Relaxed point defects in Y2Si2O7 (P21/m)

Each is one defect in a periodic cell, named by the atoms that it adds and removes. Nearby atoms may have rearranged, and its site needn't be the most stable one. Unless it was free, the lattice is the bulk crystal's, which may come from another functional.

One interstitial Co atom (CoO42Si12Y12, charge +4, atomic moments summing to 2.9 μB), loosely relaxed in HSE06:
67
Lattice="5.0385 -8.0742 -0.0023 7.4035 0 -6.9528 7.712 0 6.9459" pbc="T T T"
Si 10.698 -6.076 -6.025
Y 13.03 -8.039 -5.272
O 7.064 -1.996 -4.734
O 11.576 -6.131 -4.593
O 9.883 -3.389 -4.161
O 9.857 -0.593 -4.186
Si 10.659 -1.968 -4.001
O 4.745 -0.707 -4.043
Si 5.669 -2.017 -3.949
Si 11.899 -6.179 -2.953
O 12.772 -7.518 -2.812
O 7.762 -4.763 -2.773
O 12.683 -4.75 -2.821
O 5.959 -2.129 -2.285
O 10.841 -1.995 -2.338
O 10.496 -6.147 -2.159
O 15.499 -5.938 -2.209
Y 9.713 -4.108 -1.96
Y 14.71 -8 -1.785
Y 4.315 -0.06 -1.752
Y 14.45 -4.009 -1.568
O 13.362 -2.033 -1.376
O 3.306 -2.072 -1.283
Si 11.811 -2.019 -0.959
O 8.383 -2.029 -0.869
Si 6.748 -1.805 -0.931
O 11.214 -3.371 -0.289
O 1.123 -0.718 -0.347
O 6.116 -0.521 -0.285
O 16.239 -3.38 -0.228
O 11.283 -0.682 -0.249
O 6.463 -3.122 0.061
O 14.025 -7.377 0.21
O 18.963 -7.412 0.235
O 8.836 -7.281 0.211
O 8.82 -4.615 0.24
O 3.922 -4.736 0.257
O 13.849 -4.691 0.33
Co 8.154 -3.005 0.719
Si 13.395 -6.108 0.955
Si 8.233 -6.032 0.979
O 11.83 -6.148 1.318
O 16.847 -6.025 1.266
O 6.689 -5.946 1.317
Y 15.786 -7.924 1.695
Y 10.946 -4.204 1.729
Y 10.557 -7.975 1.78
Y 15.673 -4.095 1.771
O 9.449 -2.103 1.828
Y 5.333 -4.134 1.891
O 4.682 -1.992 2.206
O 14.315 -6.046 2.336
O 9.231 -5.942 2.292
O 7.44 -3.247 2.39
O 12.568 -3.406 2.867
O 7.428 -0.59 2.892
Si 8.269 -1.926 2.985
Si 9.49 -5.975 3.947
Si 14.54 -6.081 3.986
O 10.397 -4.648 4.042
O 15.308 -7.503 4.069
O 10.263 -7.379 4.099
O 8.591 -2.237 4.522
O 13.141 -6.031 4.78
Y 12.122 -4.032 5.161
Y 7.078 -0.014 5.214
Si 9.445 -2.081 5.998

One interstitial Co atom (CoO42Si12Y12, charge +3, atomic moments summing to 3.8 μB), loosely relaxed in HSE06:
67
Lattice="5.0385 -8.0742 -0.0023 7.4035 0 -6.9528 7.712 0 6.9459" pbc="T T T"
Si 10.706 -6.17 -5.976
Y 8.087 -0.002 -5.43
O 7.052 -1.941 -4.812
O 11.627 -6.348 -4.529
O 9.857 -3.384 -4.119
O 9.797 -0.608 -4.076
Si 5.658 -1.953 -4.002
Si 10.652 -1.976 -3.981
Si 11.808 -6.266 -2.879
O 12.727 -4.95 -2.757
O 7.712 -4.732 -2.823
O 12.571 -7.715 -2.454
O 6 -1.84 -2.357
O 10.947 -2.02 -2.337
O 10.392 -6.156 -2.151
O 15.567 -5.894 -2.212
Y 9.617 -4.059 -1.889
Y 14.979 -7.981 -1.77
Y 4.608 -3.964 -1.661
Y 14.49 -3.998 -1.66
Y 4.21 -0.089 -1.692
Si 7.081 -0.976 -1.483
O 13.418 -2.038 -1.356
O 3.327 -2.109 -1.301
O 8.418 -1.838 -1.166
Si 11.872 -2.057 -0.935
O 1.203 -0.712 -0.443
O 11.265 -3.394 -0.277
O 6.189 -0.461 -0.281
O 16.252 -3.378 -0.242
O 11.334 -0.708 -0.23
O 6.268 -3.369 -0.032
O 14.016 -7.337 0.131
O 19.012 -7.449 0.203
O 8.799 -4.579 0.201
O 8.831 -7.279 0.278
O 3.915 -4.808 0.35
O 13.919 -4.673 0.289
Co 7.827 -2.9 0.465
Si 13.384 -6.064 0.9
Si 8.278 -5.943 0.977
O 11.824 -6.072 1.278
O 16.858 -6.096 1.321
O 6.73 -5.99 1.366
Y 10.597 -7.967 1.742
Y 15.677 -7.996 1.735
Y 10.871 -4.1 1.787
Y 15.686 -4.105 1.755
Y 5.38 -4.169 1.922
O 9.448 -2.065 1.856
O 4.628 -1.978 2.155
O 14.287 -6.067 2.302
O 9.287 -5.869 2.306
O 7.343 -3.301 2.522
O 12.381 -0.694 2.814
O 12.617 -3.381 2.905
Si 8.218 -1.996 2.926
O 7.411 -0.609 2.872
Si 14.513 -6.062 3.953
Si 9.57 -5.931 3.955
O 15.28 -7.48 4.069
O 10.216 -7.408 4.113
O 10.525 -4.661 4.117
O 8.595 -2.237 4.494
O 13.134 -6.036 4.775
Y 7.098 -0.023 5.14
Si 9.459 -2.123 5.927

One interstitial Co atom (CoO42Si12Y12, charge +2, atomic moments summing to 2.9 μB), relaxed in HSE06:
67
Lattice="5.0385 -8.0742 -0.0023 7.4035 0 -6.9528 7.712 0 6.9459" pbc="T T T"
Si 10.685 -6.06 -6.025
Y 13.025 -8.01 -5.226
O 7.036 -1.997 -4.762
O 11.589 -6.078 -4.612
O 9.833 -3.385 -4.143
O 9.822 -0.627 -4.134
Si 5.633 -2.008 -3.988
Si 10.652 -1.995 -3.993
Si 11.88 -6.106 -2.968
O 12.741 -7.455 -2.832
O 7.702 -4.713 -2.822
O 12.691 -4.706 -2.833
O 5.874 -2.045 -2.33
O 10.886 -2.027 -2.337
O 10.475 -6.096 -2.18
O 15.504 -6.003 -2.194
Y 9.612 -4.058 -1.9
Y 9.579 -0.006 -1.778
Y 4.461 -3.996 -1.742
Y 14.508 -3.99 -1.69
Y 4.384 -0.056 -1.748
O 3.31 -2.043 -1.275
O 13.371 -2.037 -1.312
O 8.355 -2.017 -1.135
Si 6.737 -1.905 -0.96
Si 11.811 -2.023 -0.934
O 1.153 -0.692 -0.265
O 11.249 -0.682 -0.25
O 6.165 -0.585 -0.277
O 16.262 -3.367 -0.228
O 11.188 -3.347 -0.241
O 6.328 -3.235 -0.108
O 8.876 -7.358 0.244
O 13.98 -7.407 0.221
O 18.972 -7.393 0.236
O 8.886 -4.708 0.203
O 13.908 -4.727 0.246
O 3.894 -4.724 0.251
Co 8.263 -2.934 0.702
Si 13.383 -6.093 0.92
Si 8.293 -6.046 0.947
O 11.82 -6.108 1.288
O 6.74 -5.999 1.312
O 16.835 -6.037 1.277
Y 15.73 -7.966 1.718
Y 10.607 -8.006 1.761
Y 10.836 -4.195 1.771
Y 5.473 -4.109 1.815
Y 15.666 -4.092 1.751
O 9.573 -2.049 2.034
O 4.654 -2.003 2.181
O 9.251 -5.995 2.314
O 14.287 -6.049 2.32
O 7.437 -3.304 2.635
O 12.542 -3.404 2.834
O 12.452 -0.678 2.841
O 7.441 -0.597 2.88
Si 8.268 -1.957 3.022
Si 14.528 -6.061 3.973
Si 9.502 -6.024 3.972
O 10.309 -7.411 4.109
O 15.347 -7.448 4.09
O 10.391 -4.681 4.099
O 8.557 -2.099 4.613
O 13.135 -6.038 4.776
Y 7.108 -0.04 5.219
Si 9.459 -2.043 6.039

One interstitial Co atom (CoO42Si12Y12, charge +1, atomic moments summing to 2 μB), relaxed in HSE06:
67
Lattice="5.0385 -8.0742 -0.0023 7.4035 0 -6.9528 7.712 0 6.9459" pbc="T T T"
Si 10.69 -6.039 -6.034
Y 13.014 -7.998 -5.212
O 7.021 -1.996 -4.783
O 11.599 -6.047 -4.625
O 9.822 -3.371 -4.139
O 9.817 -0.629 -4.135
Si 5.617 -2.001 -4.005
Si 10.659 -1.995 -3.998
Si 11.876 -6.061 -2.978
O 12.731 -7.418 -2.841
O 7.689 -4.685 -2.846
O 12.707 -4.679 -2.847
O 5.864 -2.012 -2.353
O 10.91 -2.007 -2.347
O 10.473 -6.058 -2.189
O 15.508 -6.019 -2.199
Y 4.461 -3.972 -1.76
Y 9.562 -3.999 -1.84
Y 4.428 -0.042 -1.763
Y 9.55 -0.021 -1.778
Y 14.536 -3.967 -1.736
O 3.32 -2.013 -1.279
O 8.354 -2.006 -1.261
O 13.393 -2.009 -1.316
Si 6.756 -1.952 -0.972
Si 11.832 -2.013 -0.945
O 11.246 -3.354 -0.266
O 11.248 -0.683 -0.251
O 6.179 -0.631 -0.275
O 6.26 -3.31 -0.223
O 16.279 -3.341 -0.237
O 1.168 -0.667 -0.239
O 8.897 -7.375 0.232
O 13.965 -7.389 0.215
O 18.981 -7.374 0.228
O 3.888 -4.707 0.236
O 8.892 -4.728 0.185
O 13.941 -4.717 0.222
Co 8.204 -2.879 0.746
Si 8.306 -6.054 0.923
Si 13.375 -6.06 0.904
O 11.812 -6.068 1.27
O 6.752 -6.021 1.298
O 16.839 -6.03 1.27
Y 10.634 -7.999 1.742
Y 15.712 -7.968 1.717
Y 10.739 -4.133 1.733
Y 15.676 -4.081 1.739
Y 5.545 -4.092 1.771
O 9.64 -2.014 2.11
O 4.657 -2.002 2.165
O 9.249 -6.013 2.305
O 14.282 -6.039 2.309
O 12.502 -3.379 2.811
O 7.454 -3.349 2.789
O 12.465 -0.648 2.815
O 7.437 -0.614 2.861
Si 8.286 -1.968 3.017
Si 9.503 -6.025 3.96
Si 14.533 -6.042 3.961
O 10.334 -7.399 4.1
O 15.368 -7.417 4.09
O 10.366 -4.668 4.094
O 8.566 -2.018 4.629
O 13.138 -6.03 4.761
Y 7.129 -0.031 5.208
Si 9.471 -2.007 6.042

One interstitial Co atom (CoO42Si12Y12, atomic moments summing to 1.3 μB), relaxed in HSE06:
67
Lattice="5.0385 -8.0742 -0.0023 7.4035 0 -6.9528 7.712 0 6.9459" pbc="T T T"
Si 10.702 -6.073 -6.037
Y 13.038 -8.016 -5.24
O 7.064 -2.02 -4.745
O 11.623 -6.079 -4.635
O 9.823 -3.395 -4.137
O 4.805 -0.682 -4.095
O 9.83 -0.654 -4.138
Si 10.663 -2.026 -3.989
Si 5.682 -2.031 -3.918
Si 11.87 -6.082 -2.983
O 7.687 -7.441 -2.851
O 7.711 -4.722 -2.852
O 12.758 -7.417 -2.848
O 12.65 -4.684 -2.811
O 5.906 -2.03 -2.274
O 10.912 -2.029 -2.333
O 10.464 -6.109 -2.202
O 15.503 -6.043 -2.199
Y 9.564 -4.045 -1.829
Y 14.53 -3.963 -1.771
Y 9.553 -0.032 -1.8
Y 4.488 -3.976 -1.742
Y 4.465 -0.11 -1.743
O 8.342 -2.049 -1.382
O 3.294 -2.042 -1.317
O 13.391 -2.021 -1.297
Si 11.836 -2.017 -0.93
Si 6.803 -2.039 -0.783
O 6.124 -3.413 -0.255
O 16.254 -3.353 -0.269
O 1.165 -0.697 -0.271
O 11.248 -3.341 -0.22
O 6.133 -0.663 -0.247
O 11.261 -0.682 -0.237
O 13.979 -7.444 0.228
O 18.995 -7.405 0.221
O 8.911 -7.325 0.203
O 13.958 -4.767 0.218
O 3.851 -4.732 0.234
O 8.923 -4.648 0.239
Co 8.895 -2.207 0.488
Si 13.393 -6.105 0.91
Si 8.335 -6.003 0.912
O 11.832 -6.095 1.28
O 16.855 -6.069 1.293
O 6.776 -6.035 1.285
Y 10.63 -8.022 1.746
Y 15.686 -4.103 1.719
Y 15.759 -7.993 1.779
Y 10.756 -4.16 1.79
Y 5.59 -4.106 1.754
O 9.735 -2.053 2.248
O 4.657 -2.025 2.174
O 14.304 -6.081 2.311
O 9.261 -6.032 2.311
O 12.555 -3.406 2.847
O 7.384 -3.451 2.916
Si 8.194 -2.042 2.865
O 7.397 -0.625 2.885
Si 9.502 -6.051 3.968
Si 14.553 -6.075 3.964
O 10.313 -7.434 4.117
O 10.378 -4.708 4.105
O 8.523 -2.027 4.565
O 13.155 -6.065 4.755
Y 7.151 -0.076 5.168
Si 9.436 -2.033 5.959

One interstitial Co atom (CoO42Si12Y12, charge -1, atomic moments summing to 1.9 μB), relaxed in HSE06:
67
Lattice="5.0385 -8.0742 -0.0023 7.4035 0 -6.9528 7.712 0 6.9459" pbc="T T T"
Si 10.705 -6.061 -6.038
Y 13.027 -8.017 -5.243
O 7.077 -2.025 -4.742
O 11.632 -6.052 -4.64
O 9.819 -3.399 -4.141
O 4.843 -0.673 -4.103
O 9.828 -0.662 -4.14
Si 10.664 -2.034 -3.995
Si 5.704 -2.034 -3.892
Si 11.867 -6.054 -2.988
O 12.761 -7.389 -2.86
O 7.703 -4.724 -2.87
O 7.696 -7.434 -2.847
O 12.645 -4.66 -2.802
O 5.906 -2.035 -2.259
O 10.933 -2.035 -2.344
O 10.457 -6.096 -2.216
O 15.501 -6.041 -2.202
Y 4.501 -3.952 -1.752
Y 9.534 -4.028 -1.82
Y 14.55 -3.937 -1.786
Y 4.481 -0.132 -1.75
Y 9.543 -0.039 -1.824
O 8.365 -2.028 -1.478
O 3.282 -2.041 -1.331
O 13.378 -2.024 -1.246
Si 11.817 -2.034 -0.92
Si 6.87 -2.031 -0.655
O 6.106 -3.44 -0.293
O 16.258 -3.35 -0.266
O 1.163 -0.701 -0.264
O 6.09 -0.632 -0.29
O 11.218 -3.356 -0.222
O 11.201 -0.721 -0.219
O 13.962 -7.471 0.228
O 8.903 -7.354 0.205
O 18.99 -7.405 0.235
O 13.972 -4.79 0.21
O 3.845 -4.726 0.222
O 8.929 -4.677 0.237
Co 8.796 -2.019 0.528
Si 13.394 -6.118 0.905
Si 8.346 -6.03 0.912
O 11.834 -6.089 1.28
O 16.858 -6.072 1.298
O 6.786 -6.048 1.289
Y 10.671 -8.045 1.734
Y 5.641 -4.089 1.735
Y 15.685 -4.108 1.709
Y 15.766 -8.02 1.817
Y 10.737 -4.138 1.81
O 4.654 -2.031 2.163
O 9.272 -6.055 2.312
O 14.302 -6.1 2.308
O 9.831 -2.045 2.33
Si 8.146 -2.032 2.699
O 12.574 -3.407 2.832
O 7.396 -3.487 2.961
O 7.388 -0.58 2.963
Si 9.504 -6.068 3.971
Si 14.548 -6.08 3.962
O 10.286 -7.462 4.143
O 10.393 -4.733 4.1
O 8.49 -2.028 4.562
O 13.157 -6.068 4.758
Y 7.162 -0.102 5.168
Si 9.418 -2.032 5.928

One interstitial Co atom (CoO42Si12Y12, charge -2, atomic moments summing to 1 μB), loosely relaxed in HSE06:
67
Lattice="5.0385 -8.0742 -0.0023 7.4035 0 -6.9528 7.712 0 6.9459" pbc="T T T"
Si 10.681 -6.046 -6.001
Y 13.05 -8.016 -5.166
O 7.004 -2.013 -4.788
Si 10.446 -1.879 -4.754
O 11.605 -6.044 -4.601
O 9.803 -3.329 -4.216
Si 5.627 -2.037 -3.966
O 9.721 -0.629 -3.879
Si 11.858 -6.07 -2.943
O 12.657 -7.451 -2.783
O 7.702 -7.38 -2.844
O 12.716 -4.715 -2.797
O 7.685 -4.65 -2.818
O 5.909 -2.026 -2.324
O 15.492 -6.053 -2.165
O 10.442 -6.023 -2.188
O 10.823 -2.049 -2.125
Y 9.588 -3.845 -1.81
Y 4.487 -0.077 -1.834
Y 4.46 -3.992 -1.735
Y 14.539 -3.949 -1.731
Y 9.572 -0.177 -1.737
O 3.278 -2.112 -1.642
O 8.307 -2.015 -1.19
O 13.383 -2.022 -1.242
Si 6.746 -2.014 -0.875
Si 11.813 -2.033 -0.855
O 1.003 -0.622 -0.351
O 16.243 -3.408 -0.291
O 6.126 -3.327 -0.187
O 6.122 -0.677 -0.219
O 11.351 -3.385 -0.099
O 11.315 -0.679 -0.108
O 8.904 -7.141 0.078
O 18.963 -7.359 0.232
O 13.942 -4.757 0.232
O 13.944 -7.422 0.289
O 3.833 -4.699 0.265
O 8.921 -4.557 0.277
Co 2.819 -0.582 0.467
Si 13.356 -6.075 0.942
Si 8.292 -5.881 0.918
O 11.796 -6.08 1.328
O 16.835 -6.055 1.332
O 6.738 -5.941 1.281
Y 15.705 -4.081 1.73
Y 10.609 -8.053 1.808
Y 15.658 -8.008 1.778
Y 10.66 -4.091 1.791
Y 5.525 -4.034 1.849
O 9.683 -2.015 2.221
O 9.204 -6.046 2.312
O 14.276 -6.029 2.345
O 4.713 -2.031 2.349
O 7.442 -3.4 2.849
O 7.425 -0.674 2.841
O 12.479 -0.678 2.845
O 12.522 -3.417 2.851
Si 8.289 -2.033 3.028
Si 9.464 -6.061 3.97
Si 14.555 -6.017 3.989
O 10.312 -7.422 4.096
O 10.358 -4.731 4.111
O 8.515 -2.034 4.663
O 13.156 -6.055 4.778
Y 7.089 -0.103 5.203
Si 9.546 -2.036 6.121

One interstitial Co atom (CoO42Si12Y12, charge -3), loosely relaxed in HSE06:
67
Lattice="5.0385 -8.0742 -0.0023 7.4035 0 -6.9528 7.712 0 6.9459" pbc="T T T"
Si 10.692 -6.073 -6.001
Y 13.151 -8.064 -5.24
O 6.99 -2.023 -4.801
Si 10.521 -1.859 -4.723
O 11.6 -6.049 -4.598
O 9.835 -3.324 -4.21
Si 5.619 -2.034 -3.971
O 9.725 -0.653 -3.831
O 7.693 -7.364 -2.866
Si 11.862 -6.097 -2.945
O 12.671 -7.464 -2.77
O 12.722 -4.74 -2.785
O 7.697 -4.642 -2.816
O 5.907 -2.043 -2.33
O 10.445 -6.037 -2.187
O 15.489 -6.05 -2.163
O 10.824 -2.055 -2.094
Y 9.609 -3.856 -1.817
Y 4.435 -0.101 -1.796
Y 4.442 -3.983 -1.733
Y 14.551 -3.932 -1.736
O 3.262 -2.119 -1.665
Y 9.56 -0.18 -1.726
O 8.306 -2.034 -1.192
O 13.383 -2.015 -1.218
Si 6.745 -2.015 -0.884
Si 11.816 -2.031 -0.829
O 1.076 -0.49 -0.476
O 16.225 -3.356 -0.283
O 6.107 -3.311 -0.177
O 6.15 -0.659 -0.249
O 11.362 -3.387 -0.077
O 11.309 -0.681 -0.085
O 8.848 -7.105 0.032
O 18.961 -7.377 0.212
O 13.952 -4.752 0.224
O 13.943 -7.41 0.298
O 3.828 -4.719 0.258
O 8.915 -4.536 0.276
Co 2.88 -0.609 0.558
Si 13.345 -6.059 0.94
Si 8.276 -5.867 0.901
O 11.785 -6.064 1.314
O 16.84 -6.06 1.327
O 6.725 -5.921 1.275
Y 15.738 -4.06 1.724
Y 15.642 -8.001 1.792
Y 10.644 -4.1 1.8
Y 5.464 -0.036 1.758
Y 5.52 -4.057 1.869
O 9.677 -2.014 2.225
O 9.181 -6.035 2.302
O 14.274 -6 2.338
O 4.773 -2.108 2.473
O 7.46 -3.426 2.841
O 7.404 -0.691 2.824
O 12.506 -3.413 2.851
O 12.457 -0.684 2.852
Si 8.277 -2.039 3.03
Si 9.45 -6.072 3.956
Si 14.551 -5.999 3.979
O 10.284 -7.437 4.082
O 10.353 -4.748 4.108
O 8.493 -2.043 4.662
O 13.148 -6.027 4.757
Y 7.086 -0.107 5.158
Si 9.577 -1.972 6.184
